Relaxed structures from a DFT study of an adlayer of CO on Sc/Si-terminated ScSi(010) (axes c < a < b)

They can include metastable forms and reference structures, such as a clean host or a free molecule. Learned potentials proposed many of the starting structures, and made any amorphous part.

A slab (C6O6Sc32Si32), relaxed in rev-vdW-DF2 with the first 32 atoms held:
76
Lattice="10.8048 0 0 -0.896 10.7675 0 0 0 25" pbc="T T F"
Sc 0.619 0.673 6
Sc 6.022 0.673 6
Sc 3.096 3.365 6
Sc 8.499 3.365 6
Sc 0.171 6.057 6
Sc 5.574 6.057 6
Sc 2.648 8.749 6
Sc 8.051 8.749 6
Si 3.321 0.673 6.562
Si 8.723 0.673 6.562
Si 0.395 3.365 6.562
Si 5.798 3.365 6.562
Si 2.873 6.057 6.562
Si 8.275 6.057 6.562
Si -0.053 8.749 6.562
Si 5.35 8.749 6.562
Si 4.559 2.019 8.182
Si 9.961 2.019 8.182
Si 1.634 4.711 8.182
Si 7.036 4.711 8.182
Si 4.111 7.403 8.182
Si 9.514 7.403 8.182
Si 1.186 10.095 8.182
Si 6.588 10.095 8.182
Sc 1.858 2.019 8.744
Sc 7.26 2.019 8.744
Sc 4.335 4.711 8.744
Sc 9.738 4.711 8.744
Sc 1.41 7.403 8.744
Sc 6.812 7.403 8.744
Sc 3.887 10.095 8.744
Sc 9.289 10.095 8.744
Sc 4.569 2.011 10.958
Sc 9.957 2.021 10.954
Sc 1.633 4.713 10.954
Sc 7.048 4.698 10.962
Sc 4.111 7.401 10.953
Sc 9.52 7.391 10.959
Sc 1.191 10.088 10.951
Sc 6.584 10.093 10.953
Si 1.865 2.018 11.431
Si 4.342 4.703 11.428
Si 6.819 7.394 11.428
Si 9.29 10.086 11.431
Si 7.261 2.014 11.543
Si 9.741 4.708 11.544
Si 1.412 7.4 11.532
Si 3.887 10.091 11.53
Si 0.627 0.664 13.03
Si 3.113 3.358 13.034
Si 5.591 6.039 13.023
Si 8.057 8.73 13.034
Si 6.003 0.667 13.164
Si 8.493 3.366 13.155
Si 0.172 6.072 13.166
Si 2.635 8.759 13.168
Sc 8.791 0.604 13.714
Sc 3.23 0.751 13.722
Sc 0.467 3.3 13.714
Sc 2.931 6.007 13.702
Sc 5.402 8.692 13.702
Sc -0.141 8.83 13.722
Sc 5.737 3.432 13.805
Sc 8.2 6.108 13.807
C 1.94 1.915 15.015
C 4.465 4.694 15.027
C 6.847 7.284 15.028
C 9.396 10.018 15.014
O 1.161 2.632 15.642
O 3.698 5.422 15.647
O 6.059 7.99 15.646
O 8.617 10.736 15.641
C 6.634 2.654 15.746
C 8.986 5.217 15.749
O 7.054 2.318 16.76
O 9.32 4.792 16.763

A slab (C6O6Sc32Si32), relaxed in rev-vdW-DF2 with the first 32 atoms held:
76
Lattice="10.8048 0 0 -0.896 10.7675 0 0 0 25" pbc="T T F"
Sc 0.619 0.673 6
Sc 6.022 0.673 6
Sc 3.096 3.365 6
Sc 8.499 3.365 6
Sc 0.171 6.057 6
Sc 5.574 6.057 6
Sc 2.648 8.749 6
Sc 8.051 8.749 6
Si 3.321 0.673 6.562
Si 8.723 0.673 6.562
Si 0.395 3.365 6.562
Si 5.798 3.365 6.562
Si 2.873 6.057 6.562
Si 8.275 6.057 6.562
Si -0.053 8.749 6.562
Si 5.35 8.749 6.562
Si 4.559 2.019 8.182
Si 9.961 2.019 8.182
Si 1.634 4.711 8.182
Si 7.036 4.711 8.182
Si 4.111 7.403 8.182
Si 9.514 7.403 8.182
Si 1.186 10.095 8.182
Si 6.588 10.095 8.182
Sc 1.858 2.019 8.744
Sc 7.26 2.019 8.744
Sc 4.335 4.711 8.744
Sc 9.738 4.711 8.744
Sc 1.41 7.403 8.744
Sc 6.812 7.403 8.744
Sc 3.887 10.095 8.744
Sc 9.289 10.095 8.744
Sc 4.558 2.02 10.954
Sc 9.969 2.008 10.957
Sc 1.645 4.704 10.958
Sc 7.034 4.711 10.954
Sc 4.118 7.392 10.958
Sc 9.512 7.404 10.954
Sc 1.184 10.095 10.954
Sc 6.599 10.088 10.958
Si 7.266 2.013 11.428
Si 9.743 4.705 11.43
Si 1.416 7.397 11.428
Si 3.893 10.088 11.43
Si 1.859 2.017 11.522
Si 6.813 7.401 11.523
Si 4.339 4.707 11.553
Si 9.293 10.091 11.553
Si 6.038 0.664 13.031
Si 8.508 3.348 13.031
Si 0.188 6.048 13.031
Si 2.658 8.732 13.031
Si 0.626 0.694 13.163
Si 3.076 3.356 13.164
Si 5.58 6.077 13.164
Si 8.03 8.74 13.164
Sc 3.393 0.606 13.71
Sc 5.854 3.313 13.706
Sc 0.308 3.444 13.727
Sc 8.347 5.99 13.71
Sc 0.003 8.697 13.706
Sc 5.262 8.828 13.727
Sc 8.657 0.733 13.802
Sc 2.807 6.117 13.801
C 7.334 1.944 15.023
C 9.831 4.616 15.02
C 1.484 7.328 15.022
C 3.981 10 15.02
O 6.557 2.657 15.648
O 9.05 5.334 15.641
O 0.707 8.041 15.648
O 3.2 10.718 15.641
C 3.671 5.329 15.757
C 8.629 10.717 15.758
O 4.058 4.977 16.778
O 9.019 10.368 16.779

A slab (C8O8Sc32Si32), relaxed in rev-vdW-DF2 with the first 32 atoms held:
80
Lattice="10.8048 0 0 -0.896 10.7675 0 0 0 25" pbc="T T F"
Sc 0.619 0.673 6
Sc 6.022 0.673 6
Sc 3.096 3.365 6
Sc 8.499 3.365 6
Sc 0.171 6.057 6
Sc 5.574 6.057 6
Sc 2.648 8.749 6
Sc 8.051 8.749 6
Si 3.321 0.673 6.562
Si 8.723 0.673 6.562
Si 0.395 3.365 6.562
Si 5.798 3.365 6.562
Si 2.873 6.057 6.562
Si 8.275 6.057 6.562
Si -0.053 8.749 6.562
Si 5.35 8.749 6.562
Si 4.559 2.019 8.182
Si 9.961 2.019 8.182
Si 1.634 4.711 8.182
Si 7.036 4.711 8.182
Si 4.111 7.403 8.182
Si 9.514 7.403 8.182
Si 1.186 10.095 8.182
Si 6.588 10.095 8.182
Sc 1.858 2.019 8.744
Sc 7.26 2.019 8.744
Sc 4.335 4.711 8.744
Sc 9.738 4.711 8.744
Sc 1.41 7.403 8.744
Sc 6.812 7.403 8.744
Sc 3.887 10.095 8.744
Sc 9.289 10.095 8.744
Sc 4.57 2.007 10.969
Sc 9.969 2.021 10.952
Sc 1.633 4.707 10.952
Sc 7.047 4.715 10.957
Sc 4.109 7.41 10.966
Sc 9.513 7.392 10.965
Sc 1.198 10.09 10.966
Sc 6.581 10.1 10.962
Si 1.874 2.014 11.437
Si 4.341 4.705 11.439
Si 6.816 7.41 11.439
Si 9.287 10.082 11.441
Si 7.279 2.029 11.505
Si 9.74 4.711 11.526
Si 1.404 7.39 11.512
Si 3.888 10.093 11.522
Si 0.645 0.665 13.031
Si 3.109 3.343 13.049
Si 5.589 6.058 13.025
Si 8.045 8.737 13.049
Si 6.03 0.696 13.124
Si 8.492 3.37 13.139
Si 0.169 6.066 13.146
Si 2.628 8.745 13.131
Sc 8.784 0.628 13.712
Sc 0.439 3.326 13.702
Sc 2.927 6.002 13.711
Sc 5.748 3.448 13.799
Sc 8.225 6.082 13.794
Sc -0.122 8.816 13.802
Sc 5.352 8.752 13.835
Sc 3.27 0.7 13.865
C 1.836 1.853 15.022
C 4.484 4.717 15.034
C 9.451 10.12 15.037
C 6.84 7.164 15.083
C 4.081 10.019 15.117
O 1.041 2.562 15.628
O 9.588 0.083 15.658
C 6.672 2.638 15.711
C 9.134 5.286 15.714
O 3.72 5.441 15.656
C 0.792 7.988 15.709
O 6.082 7.801 15.772
O 3.374 10.685 15.816
O 7.105 2.27 16.709
O 9.549 4.917 16.72
O 1.222 7.61 16.705

A slab (C8O8Sc32Si32), relaxed in rev-vdW-DF2 with the first 32 atoms held:
80
Lattice="10.8048 0 0 -0.896 10.7675 0 0 0 25" pbc="T T F"
Sc 0.619 0.673 6
Sc 6.022 0.673 6
Sc 3.096 3.365 6
Sc 8.499 3.365 6
Sc 0.171 6.057 6
Sc 5.574 6.057 6
Sc 2.648 8.749 6
Sc 8.051 8.749 6
Si 3.321 0.673 6.562
Si 8.723 0.673 6.562
Si 0.395 3.365 6.562
Si 5.798 3.365 6.562
Si 2.873 6.057 6.562
Si 8.275 6.057 6.562
Si -0.053 8.749 6.562
Si 5.35 8.749 6.562
Si 4.559 2.019 8.182
Si 9.961 2.019 8.182
Si 1.634 4.711 8.182
Si 7.036 4.711 8.182
Si 4.111 7.403 8.182
Si 9.514 7.403 8.182
Si 1.186 10.095 8.182
Si 6.588 10.095 8.182
Sc 1.858 2.019 8.744
Sc 7.26 2.019 8.744
Sc 4.335 4.711 8.744
Sc 9.738 4.711 8.744
Sc 1.41 7.403 8.744
Sc 6.812 7.403 8.744
Sc 3.887 10.095 8.744
Sc 9.289 10.095 8.744
Sc 4.561 2.021 10.963
Sc 9.96 2.02 10.956
Sc 1.629 4.707 10.966
Sc 7.036 4.711 10.966
Sc 4.099 7.414 10.961
Sc 9.512 7.4 10.963
Sc 1.198 10.083 10.977
Sc 6.591 10.099 10.966
Si 1.862 2.002 11.446
Si 4.341 4.726 11.447
Si 6.798 7.395 11.447
Si 9.306 10.092 11.446
Si 7.268 2.029 11.513
Si 9.728 4.702 11.513
Si 1.394 7.375 11.483
Si 3.913 10.113 11.483
Si 3.102 3.356 13.028
Si 8.06 8.744 13.028
Si 2.647 8.75 13.048
Si 0.633 0.66 13.068
Si 6.017 0.691 13.128
Si 8.49 3.373 13.145
Si 0.153 6.06 13.128
Si 5.561 6.068 13.062
Sc 8.765 0.635 13.713
Sc 0.437 3.326 13.713
Sc 5.737 3.405 13.789
Sc 2.881 6.075 13.827
Sc 8.229 6.114 13.789
Sc 5.332 8.739 13.827
Sc 3.298 0.73 13.854
Sc -0.112 8.766 13.854
C 2.078 2.112 15.012
C 9.215 9.867 15.012
C 4.305 4.433 15.084
C 1.728 7.484 15.055
C 7.087 7.456 15.084
C 3.833 9.771 15.055
O 1.314 2.846 15.629
O 8.42 10.568 15.628
C 6.656 2.61 15.701
C 9.094 5.262 15.702
O 1.035 8.186 15.746
O 3.075 10.404 15.746
O 3.534 5.056 15.768
O 6.402 8.173 15.768
O 7.082 2.241 16.702
O 9.494 4.866 16.704

A slab (C8O8Sc32Si32), relaxed in rev-vdW-DF2 with the first 32 atoms held:
80
Lattice="10.8048 0 0 -0.896 10.7675 0 0 0 25" pbc="T T F"
Sc 0.619 0.673 6
Sc 6.022 0.673 6
Sc 3.096 3.365 6
Sc 8.499 3.365 6
Sc 0.171 6.057 6
Sc 5.574 6.057 6
Sc 2.648 8.749 6
Sc 8.051 8.749 6
Si 3.321 0.673 6.562
Si 8.723 0.673 6.562
Si 0.395 3.365 6.562
Si 5.798 3.365 6.562
Si 2.873 6.057 6.562
Si 8.275 6.057 6.562
Si -0.053 8.749 6.562
Si 5.35 8.749 6.562
Si 4.559 2.019 8.182
Si 9.961 2.019 8.182
Si 1.634 4.711 8.182
Si 7.036 4.711 8.182
Si 4.111 7.403 8.182
Si 9.514 7.403 8.182
Si 1.186 10.095 8.182
Si 6.588 10.095 8.182
Sc 1.858 2.019 8.744
Sc 7.26 2.019 8.744
Sc 4.335 4.711 8.744
Sc 9.738 4.711 8.744
Sc 1.41 7.403 8.744
Sc 6.812 7.403 8.744
Sc 3.887 10.095 8.744
Sc 9.289 10.095 8.744
Sc 4.571 2.022 10.959
Sc 9.96 2.014 10.968
Sc 1.63 4.711 10.957
Sc 7.034 4.699 10.96
Sc 4.11 7.406 10.957
Sc 9.522 7.407 10.962
Sc 1.183 10.085 10.962
Sc 6.594 10.096 10.968
Si 9.298 10.087 11.432
Si 1.869 2.026 11.462
Si 7.263 2.016 11.499
Si 4.334 4.712 11.474
Si 9.743 4.707 11.481
Si 1.408 7.404 11.499
Si 6.806 7.39 11.462
Si 3.892 10.089 11.48
Si 0.608 0.638 13.043
Si 8.085 8.762 13.042
Si 6.003 0.658 13.111
Si 3.113 3.378 13.086
Si 8.512 3.386 13.111
Si 0.153 6.034 13.104
Si 5.561 6.039 13.088
Si 2.67 8.77 13.104
Sc 0.448 3.307 13.735
Sc 5.827 3.337 13.745
Sc 5.412 8.701 13.734
Sc 3.235 0.716 13.778
Sc 8.673 0.72 13.847
Sc 2.837 6.089 13.765
Sc 8.225 6.14 13.779
Sc -0.035 8.732 13.85
C 1.784 1.76 15.03
C 7.337 1.954 15.05
C 7.066 7.501 15.03
C 9.423 9.964 15.05
C 1.579 7.254 15.14
C 3.79 5.178 15.602
O 1 2.446 15.669
O 6.573 2.659 15.688
C 9.124 5.223 15.65
O 6.318 8.226 15.669
O 8.69 10.638 15.731
C 3.335 10.677 15.651
O 0.869 7.909 15.848
O 4.237 4.746 16.572
O 9.555 4.802 16.629
O 3.795 10.29 16.63

A slab (C10O10Sc32Si32), relaxed in rev-vdW-DF2 with the first 32 atoms held:
84
Lattice="10.8048 0 0 -0.896 10.7675 0 0 0 25" pbc="T T F"
Sc 0.619 0.673 6
Sc 6.022 0.673 6
Sc 3.096 3.365 6
Sc 8.499 3.365 6
Sc 0.171 6.057 6
Sc 5.574 6.057 6
Sc 2.648 8.749 6
Sc 8.051 8.749 6
Si 3.321 0.673 6.562
Si 8.723 0.673 6.562
Si 0.395 3.365 6.562
Si 5.798 3.365 6.562
Si 2.873 6.057 6.562
Si 8.275 6.057 6.562
Si -0.053 8.749 6.562
Si 5.35 8.749 6.562
Si 4.559 2.019 8.182
Si 9.961 2.019 8.182
Si 1.634 4.711 8.182
Si 7.036 4.711 8.182
Si 4.111 7.403 8.182
Si 9.514 7.403 8.182
Si 1.186 10.095 8.182
Si 6.588 10.095 8.182
Sc 1.858 2.019 8.744
Sc 7.26 2.019 8.744
Sc 4.335 4.711 8.744
Sc 9.738 4.711 8.744
Sc 1.41 7.403 8.744
Sc 6.812 7.403 8.744
Sc 3.887 10.095 8.744
Sc 9.289 10.095 8.744
Sc 4.553 2.02 10.943
Sc 9.954 2.029 10.958
Sc 1.639 4.703 10.976
Sc 7.058 4.721 10.97
Sc 4.099 7.41 10.968
Sc 9.513 7.406 10.984
Sc 1.178 10.07 10.963
Sc 6.587 10.102 10.953
Si 1.845 1.98 11.438
Si 4.364 4.72 11.446
Si 9.291 10.111 11.445
Si 7.243 2.019 11.497
Si 9.744 4.708 11.489
Si 1.409 7.4 11.493
Si 6.804 7.407 11.455
Si 3.889 10.106 11.502
Si 3.109 3.349 13.006
Si 8.05 8.762 13.042
Si 0.607 0.65 13.067
Si 6.006 0.686 13.117
Si 8.509 3.377 13.092
Si 0.175 6.051 13.106
Si 5.591 6.071 13.06
Si 2.623 8.747 13.099
Sc 3.283 0.717 13.769
Sc 8.723 0.672 13.753
Sc 0.413 3.316 13.806
Sc 5.745 3.413 13.766
Sc 2.906 6.029 13.808
Sc 5.375 8.735 13.761
Sc 8.267 6.072 13.92
Sc -0.062 8.761 13.933
C 4.116 4.237 14.903
C 6.975 7.894 14.923
C 2.143 2.056 15.014
C 8.999 10.156 15.006
C 9.869 4.452 15.067
C 1.615 7.235 15.075
O 3.372 4.87 15.643
O 1.447 2.738 15.73
O 7.716 7.291 15.685
C 8.442 1.549 15.835
C 6.362 4.08 15.843
O 9.161 5.08 15.8
O 0.917 7.863 15.816
C 4.603 8.231 15.836
O 9.679 9.497 15.758
C 2.526 10.649 15.877
O 8.43 1.87 16.936
O 6.416 4.426 16.934
O 4.422 7.923 16.925
O 2.457 10.367 16.985

A slab (C10O10Sc32Si32), relaxed in rev-vdW-DF2 with the first 32 atoms held:
84
Lattice="10.8048 0 0 -0.896 10.7675 0 0 0 25" pbc="T T F"
Sc 0.619 0.673 6
Sc 6.022 0.673 6
Sc 3.096 3.365 6
Sc 8.499 3.365 6
Sc 0.171 6.057 6
Sc 5.574 6.057 6
Sc 2.648 8.749 6
Sc 8.051 8.749 6
Si 3.321 0.673 6.562
Si 8.723 0.673 6.562
Si 0.395 3.365 6.562
Si 5.798 3.365 6.562
Si 2.873 6.057 6.562
Si 8.275 6.057 6.562
Si -0.053 8.749 6.562
Si 5.35 8.749 6.562
Si 4.559 2.019 8.182
Si 9.961 2.019 8.182
Si 1.634 4.711 8.182
Si 7.036 4.711 8.182
Si 4.111 7.403 8.182
Si 9.514 7.403 8.182
Si 1.186 10.095 8.182
Si 6.588 10.095 8.182
Sc 1.858 2.019 8.744
Sc 7.26 2.019 8.744
Sc 4.335 4.711 8.744
Sc 9.738 4.711 8.744
Sc 1.41 7.403 8.744
Sc 6.812 7.403 8.744
Sc 3.887 10.095 8.744
Sc 9.289 10.095 8.744
Sc 4.553 2.022 10.942
Sc 9.954 2.029 10.96
Sc 1.641 4.703 10.975
Sc 7.058 4.723 10.969
Sc 4.1 7.41 10.966
Sc 9.511 7.406 10.983
Sc 1.176 10.071 10.966
Sc 6.585 10.101 10.953
Si 1.846 1.982 11.441
Si 4.367 4.722 11.446
Si 9.288 10.108 11.449
Si 7.243 2.019 11.496
Si 9.743 4.709 11.487
Si 1.409 7.399 11.489
Si 6.802 7.407 11.454
Si 3.887 10.108 11.5
Si 3.109 3.351 13.007
Si 8.045 8.76 13.046
Si 0.606 0.65 13.069
Si 6.005 0.688 13.114
Si 8.507 3.382 13.092
Si 0.176 6.051 13.102
Si 5.593 6.073 13.066
Si 2.624 8.744 13.096
Sc 3.28 0.718 13.768
Sc 8.721 0.669 13.755
Sc 0.415 3.321 13.803
Sc 5.746 3.409 13.766
Sc 2.909 6.033 13.805
Sc 5.366 8.743 13.761
Sc 8.268 6.069 13.922
Sc -0.064 8.757 13.929
C 4.161 4.282 14.926
C 6.911 7.843 14.945
C 2.181 2.111 14.986
C 8.953 10.095 14.988
C 9.884 4.471 15.066
C 1.622 7.241 15.071
O 1.487 2.793 15.709
O 3.421 4.915 15.664
O 7.646 7.237 15.705
O 9.627 9.428 15.743
O 9.183 5.103 15.803
O 0.926 7.872 15.811
C 8.59 1.544 15.852
C 6.417 3.904 15.872
C 4.544 8.433 15.855
C 2.335 10.681 15.888
O 8.656 1.843 16.957
O 6.52 4.184 16.979
O 4.319 8.194 16.953
O 2.194 10.445 17

A slab (C10O10Sc32Si32), relaxed in rev-vdW-DF2 with the first 32 atoms held:
84
Lattice="10.8048 0 0 -0.896 10.7675 0 0 0 25" pbc="T T F"
Sc 0.619 0.673 6
Sc 6.022 0.673 6
Sc 3.096 3.365 6
Sc 8.499 3.365 6
Sc 0.171 6.057 6
Sc 5.574 6.057 6
Sc 2.648 8.749 6
Sc 8.051 8.749 6
Si 3.321 0.673 6.562
Si 8.723 0.673 6.562
Si 0.395 3.365 6.562
Si 5.798 3.365 6.562
Si 2.873 6.057 6.562
Si 8.275 6.057 6.562
Si -0.053 8.749 6.562
Si 5.35 8.749 6.562
Si 4.559 2.019 8.182
Si 9.961 2.019 8.182
Si 1.634 4.711 8.182
Si 7.036 4.711 8.182
Si 4.111 7.403 8.182
Si 9.514 7.403 8.182
Si 1.186 10.095 8.182
Si 6.588 10.095 8.182
Sc 1.858 2.019 8.744
Sc 7.26 2.019 8.744
Sc 4.335 4.711 8.744
Sc 9.738 4.711 8.744
Sc 1.41 7.403 8.744
Sc 6.812 7.403 8.744
Sc 3.887 10.095 8.744
Sc 9.289 10.095 8.744
Sc 4.55 2.006 10.943
Sc 7.038 4.707 10.94
Sc 9.953 2.028 10.973
Sc 1.622 4.706 10.964
Sc 4.112 7.404 10.963
Sc 9.525 7.402 10.976
Sc 1.188 10.075 10.986
Sc 6.577 10.091 10.962
Si 4.336 4.692 11.415
Si 6.811 7.404 11.439
Si 1.843 1.994 11.454
Si 7.246 2.01 11.495
Si 9.723 4.702 11.482
Si 1.436 7.405 11.501
Si 3.897 10.092 11.525
Si 9.292 10.097 11.478
Si 3.091 3.357 13.012
Si 5.58 6.041 12.989
Si 0.625 0.673 13.086
Si 6.007 0.694 13.118
Si 8.474 3.385 13.094
Si 0.171 6.06 13.077
Si 2.659 8.742 13.146
Si 8.056 8.736 13.052
Sc 8.751 0.641 13.746
Sc 3.29 0.726 13.782
Sc 0.381 3.379 13.844
Sc 5.737 3.403 13.764
Sc 2.893 6.025 13.794
Sc 8.201 6.035 13.827
Sc 5.431 8.733 13.856
Sc -0.088 8.755 13.939
C 2.183 2.114 15.02
C 4.354 4.483 15.024
C 6.585 6.844 15.038
C 8.824 9.931 14.965
C 9.989 4.75 15.078
C 1.566 7.181 15.073
O 1.502 2.817 15.732
O 3.629 5.126 15.743
O 5.754 7.416 15.71
O 9.484 9.259 15.736
C 5.596 10.11 15.7
C 9.256 1.54 15.762
O 9.309 5.466 15.761
O 0.877 7.818 15.814
C 2.52 10.562 15.846
C 6.529 3.153 15.87
O 5.66 10.663 16.705
O 9.528 1.781 16.85
O 2.486 10.197 16.931
O 6.794 3.164 16.985

A slab (C10O10Sc32Si32), relaxed in rev-vdW-DF2 with the first 32 atoms held:
84
Lattice="10.8048 0 0 -0.896 10.7675 0 0 0 25" pbc="T T F"
Sc 0.619 0.673 6
Sc 6.022 0.673 6
Sc 3.096 3.365 6
Sc 8.499 3.365 6
Sc 0.171 6.057 6
Sc 5.574 6.057 6
Sc 2.648 8.749 6
Sc 8.051 8.749 6
Si 3.321 0.673 6.562
Si 8.723 0.673 6.562
Si 0.395 3.365 6.562
Si 5.798 3.365 6.562
Si 2.873 6.057 6.562
Si 8.275 6.057 6.562
Si -0.053 8.749 6.562
Si 5.35 8.749 6.562
Si 4.559 2.019 8.182
Si 9.961 2.019 8.182
Si 1.634 4.711 8.182
Si 7.036 4.711 8.182
Si 4.111 7.403 8.182
Si 9.514 7.403 8.182
Si 1.186 10.095 8.182
Si 6.588 10.095 8.182
Sc 1.858 2.019 8.744
Sc 7.26 2.019 8.744
Sc 4.335 4.711 8.744
Sc 9.738 4.711 8.744
Sc 1.41 7.403 8.744
Sc 6.812 7.403 8.744
Sc 3.887 10.095 8.744
Sc 9.289 10.095 8.744
Sc 4.558 2.025 10.943
Sc 9.953 2.031 10.968
Sc 1.641 4.708 10.977
Sc 7.06 4.721 10.963
Sc 4.099 7.41 10.957
Sc 9.511 7.402 10.985
Sc 1.177 10.073 10.97
Sc 6.58 10.095 10.952
Si 1.851 1.991 11.446
Si 4.373 4.728 11.437
Si 6.795 7.399 11.443
Si 7.249 2.016 11.503
Si 9.74 4.713 11.495
Si 1.413 7.397 11.491
Si 3.886 10.113 11.496
Si 9.283 10.102 11.454
Si 3.114 3.355 13.004
Si 8.037 8.748 13.038
Si 0.606 0.656 13.056
Si 6.007 0.687 13.119
Si 8.497 3.391 13.1
Si 0.177 6.054 13.109
Si 5.595 6.071 13.065
Si 2.639 8.739 13.093
Sc 5.352 8.749 13.75
Sc 8.741 0.645 13.763
Sc 3.264 0.723 13.767
Sc 0.427 3.335 13.809
Sc 5.751 3.399 13.767
Sc 2.924 6.045 13.808
Sc 8.26 6.065 13.935
Sc -0.068 8.757 13.919
C 2.328 2.299 14.893
C 8.799 9.87 14.917
C 4.336 4.437 15.02
C 6.707 7.672 15.014
C 9.918 4.518 15.077
C 1.692 7.307 15.072
O 1.635 2.991 15.634
O 3.601 5.075 15.735
O 9.46 9.176 15.678
C 2.574 0.075 15.826
C 9.23 1.444 15.831
O 9.234 5.162 15.817
O 7.418 7.046 15.764
O 1.009 7.964 15.802
C 4.458 9.046 15.822
C 6.602 3.275 15.869
O 2.201 0.011 16.908
O 9.541 1.639 16.917
O 4.131 9.082 16.921
O 6.887 3.343 16.977

A slab (C12O12Sc32Si32), relaxed in rev-vdW-DF2 with the first 32 atoms held:
88
Lattice="10.8048 0 0 -0.896 10.7675 0 0 0 25" pbc="T T F"
Sc 0.619 0.673 6
Sc 6.022 0.673 6
Sc 3.096 3.365 6
Sc 8.499 3.365 6
Sc 0.171 6.057 6
Sc 5.574 6.057 6
Sc 2.648 8.749 6
Sc 8.051 8.749 6
Si 3.321 0.673 6.562
Si 8.723 0.673 6.562
Si 0.395 3.365 6.562
Si 5.798 3.365 6.562
Si 2.873 6.057 6.562
Si 8.275 6.057 6.562
Si -0.053 8.749 6.562
Si 5.35 8.749 6.562
Si 4.559 2.019 8.182
Si 9.961 2.019 8.182
Si 1.634 4.711 8.182
Si 7.036 4.711 8.182
Si 4.111 7.403 8.182
Si 9.514 7.403 8.182
Si 1.186 10.095 8.182
Si 6.588 10.095 8.182
Sc 1.858 2.019 8.744
Sc 7.26 2.019 8.744
Sc 4.335 4.711 8.744
Sc 9.738 4.711 8.744
Sc 1.41 7.403 8.744
Sc 6.812 7.403 8.744
Sc 3.887 10.095 8.744
Sc 9.289 10.095 8.744
Sc 10.001 1.983 11.015
Sc 4.504 2.07 10.989
Sc 1.673 4.675 11.014
Sc 6.981 4.761 10.989
Sc 4.15 7.366 11.015
Sc 9.458 7.454 10.989
Sc 1.131 10.145 10.989
Sc 6.627 10.058 11.014
Si 7.267 2.013 11.341
Si 9.744 4.704 11.341
Si 1.417 7.396 11.341
Si 3.894 10.088 11.341
Si 1.861 2.016 11.556
Si 4.338 4.708 11.556
Si 6.815 7.4 11.555
Si 9.292 10.092 11.555
Si 5.963 0.727 12.789
Si 8.44 3.418 12.79
Si 0.113 6.11 12.789
Si 2.59 8.802 12.79
Si 0.576 0.712 13.2
Si 3.053 3.404 13.201
Si 5.531 6.096 13.2
Si 8.008 8.788 13.2
Sc 3.465 0.539 14.152
Sc 5.942 3.231 14.152
Sc 8.419 5.923 14.151
Sc 0.092 8.615 14.152
Sc 8.424 0.948 14.364
Sc 0.095 3.64 14.365
Sc 2.572 6.332 14.365
Sc 5.049 9.022 14.364
C 5.936 0.75 14.643
C 8.412 3.443 14.645
C 0.084 6.135 14.644
C 2.561 8.827 14.645
C 2.012 1.879 15.117
C 4.486 4.567 15.117
C 6.964 7.261 15.115
C 9.442 9.953 15.115
O 9.295 2.631 15.356
O 0.967 5.323 15.355
O 3.444 8.015 15.356
O 5.923 10.705 15.354
O 1.324 2.511 15.873
O 3.799 5.2 15.873
O 6.277 7.894 15.871
O 8.755 10.586 15.871
C 3.847 0.212 16.325
C 6.296 2.873 16.325
C 8.783 5.589 16.328
C 0.451 8.276 16.328
O 4.067 0.032 17.434
O 6.492 2.666 17.433
O 8.985 5.404 17.439
O 0.649 8.086 17.439

A slab (C12O12Sc32Si32), relaxed in rev-vdW-DF2 with the first 32 atoms held:
88
Lattice="10.8048 0 0 -0.896 10.7675 0 0 0 25" pbc="T T F"
Sc 0.619 0.673 6
Sc 6.022 0.673 6
Sc 3.096 3.365 6
Sc 8.499 3.365 6
Sc 0.171 6.057 6
Sc 5.574 6.057 6
Sc 2.648 8.749 6
Sc 8.051 8.749 6
Si 3.321 0.673 6.562
Si 8.723 0.673 6.562
Si 0.395 3.365 6.562
Si 5.798 3.365 6.562
Si 2.873 6.057 6.562
Si 8.275 6.057 6.562
Si -0.053 8.749 6.562
Si 5.35 8.749 6.562
Si 4.559 2.019 8.182
Si 9.961 2.019 8.182
Si 1.634 4.711 8.182
Si 7.036 4.711 8.182
Si 4.111 7.403 8.182
Si 9.514 7.403 8.182
Si 1.186 10.095 8.182
Si 6.588 10.095 8.182
Sc 1.858 2.019 8.744
Sc 7.26 2.019 8.744
Sc 4.335 4.711 8.744
Sc 9.738 4.711 8.744
Sc 1.41 7.403 8.744
Sc 6.812 7.403 8.744
Sc 3.887 10.095 8.744
Sc 9.289 10.095 8.744
Sc 9.993 1.963 11.006
Sc 4.491 2.082 10.996
Sc 1.683 4.666 10.996
Sc 6.988 4.762 10.968
Sc 4.17 7.376 11.006
Sc 9.473 7.44 10.956
Sc 1.131 10.139 10.968
Sc 6.629 10.057 11.014
Si 7.248 2.026 11.334
Si 9.744 4.699 11.324
Si 1.422 7.397 11.324
Si 3.879 10.106 11.334
Si 1.838 2.003 11.578
Si 4.349 4.732 11.578
Si 6.839 7.404 11.644
Si 9.29 10.068 11.644
Si 5.971 0.719 12.774
Si 8.466 3.393 12.765
Si 0.156 6.071 12.756
Si 2.618 8.779 12.765
Si 0.589 0.697 13.242
Si 3.048 3.41 13.192
Si 5.547 6.085 13.242
Si 8.029 8.768 13.289
Sc 8.462 5.88 13.969
Sc 0.139 8.577 13.969
Sc 3.453 0.573 14.071
Sc 5.909 3.241 14.071
Sc 8.465 0.958 14.29
Sc 0.129 3.674 14.345
Sc 2.542 6.297 14.345
Sc 5.045 8.982 14.29
C 5.949 0.739 14.636
C 8.511 3.576 14.626
C 0.041 6.176 14.62
C 2.439 8.718 14.626
C 2.096 1.951 15.098
C 4.422 4.479 15.099
O 9.3 2.705 15.354
O 0.916 5.371 15.359
O 3.373 8.005 15.353
O 5.909 10.72 15.359
O 1.391 2.571 15.854
O 3.746 5.13 15.854
C 9.515 0.077 16.155
C 3.845 0.159 16.219
C 6.353 2.884 16.219
C 8.534 5.794 16.222
C 6.012 8.012 16.156
C 0.229 8.51 16.223
O 6.335 7.662 17.189
O 8.999 10.556 17.188
O 6.567 2.679 17.327
O 8.738 5.582 17.328
O 0.457 8.322 17.328
O 3.171 10.731 17.327
